Relaxed structures from a DFT study of perovskite SrTiO3 with 1 La for Sr and 1 Al for Ti in 4 formula units; lowest arrangement found, (111) film at 0% biaxial strain

They can include metastable forms, forms that only their symmetry keeps from distorting, and reference structures, such as a clean host or a free molecule. Many lattices were held, and may come from another functional. Learned potentials proposed many of the starting structures, and made any amorphous part.

A crystal, started in the perovskite structure (1 Al, 1 La, 12 O, 3 Sr and 3 Ti atoms), relaxed in PBEsol while clamped as a (111) film:
20
Lattice="3.8368 3.8506 0.0362 3.8598 -3.8598 0 0.023 0.0092 -7.7558" pbc="T T T"
O 5.707 -1.927 -7.727
Ti 1.939 -1.899 -5.839
Ti 5.798 -1.905 -5.802
O 1.653 0.001 -5.802
O 6.069 -0.016 -5.776
O 3.851 1.596 -5.822
O 3.87 -1.608 -5.65
O 2.033 1.902 -3.862
Sr 3.87 -3.835 -3.818
La 3.859 0.044 -3.767
O 5.665 1.9 -3.833
O 3.841 -1.978 -2.041
O 2.032 -0.017 -1.971
O 5.668 0.014 -1.956
Al 1.932 -1.923 -1.937
Ti 5.782 -1.927 -1.903
O 3.857 1.991 -1.847
O 2.008 -1.935 -0.003
Sr 3.843 -0.01 -0.036
Sr 7.692 -0.007 -0.039

A crystal, started in the perovskite structure (1 Al, 1 La, 12 O, 3 Sr and 3 Ti atoms), relaxed in r2SCAN+rVV10 while clamped as a (111) film:
20
Lattice="3.8475 3.8477 0.0345 3.8652 -3.8652 0 0.0177 0.0175 -7.7649" pbc="T T T"
O 5.78 -1.916 -7.738
Ti 1.941 -1.914 -5.849
Ti 5.799 -1.923 -5.812
O 1.673 0.016 -5.812
O 6.058 -0.006 -5.779
O 3.856 1.629 -5.768
O 3.874 -1.617 -5.734
O 1.955 1.922 -3.867
Sr 3.871 -3.851 -3.82
La 3.862 0.011 -3.773
O 5.758 1.926 -3.835
O 3.843 -1.978 -1.976
O 2.023 -0.019 -1.965
O 5.689 0.014 -1.959
Ti 5.789 -1.935 -1.904
Al 5.78 1.922 -1.902
O 3.869 1.976 -1.914
O 1.95 -1.937 -0.007
Sr 3.851 -0.009 -0.034
Sr 7.708 -0.017 -0.041

A crystal, started in the perovskite structure (1 Al, 1 La, 12 O, 3 Sr and 3 Ti atoms), relaxed in LDA while clamped as a (111) film:
20
Lattice="3.8015 3.808 0.0441 3.8254 -3.8254 0 0.024 0.0175 -7.695" pbc="T T T"
O 5.69 -1.889 -7.662
Ti 1.925 -1.891 -5.794
Ti 5.742 -1.901 -5.753
O 1.619 0.013 -5.768
O 6.033 -0.008 -5.713
O 3.817 1.57 -5.739
O 3.837 -1.563 -5.642
Sr 3.836 -3.807 -3.784
O 1.975 1.885 -3.828
O 5.657 1.906 -3.794
La 3.823 0.025 -3.734
O 3.805 -1.974 -1.989
Ti 5.729 -1.914 -1.883
O 2.021 -0.018 -1.939
O 5.608 0.013 -1.944
Al 5.716 1.903 -1.875
O 3.825 1.977 -1.857
O 1.961 -1.925 -0.006
Sr 3.808 -0.013 -0.031
Sr 7.621 -0.018 -0.033
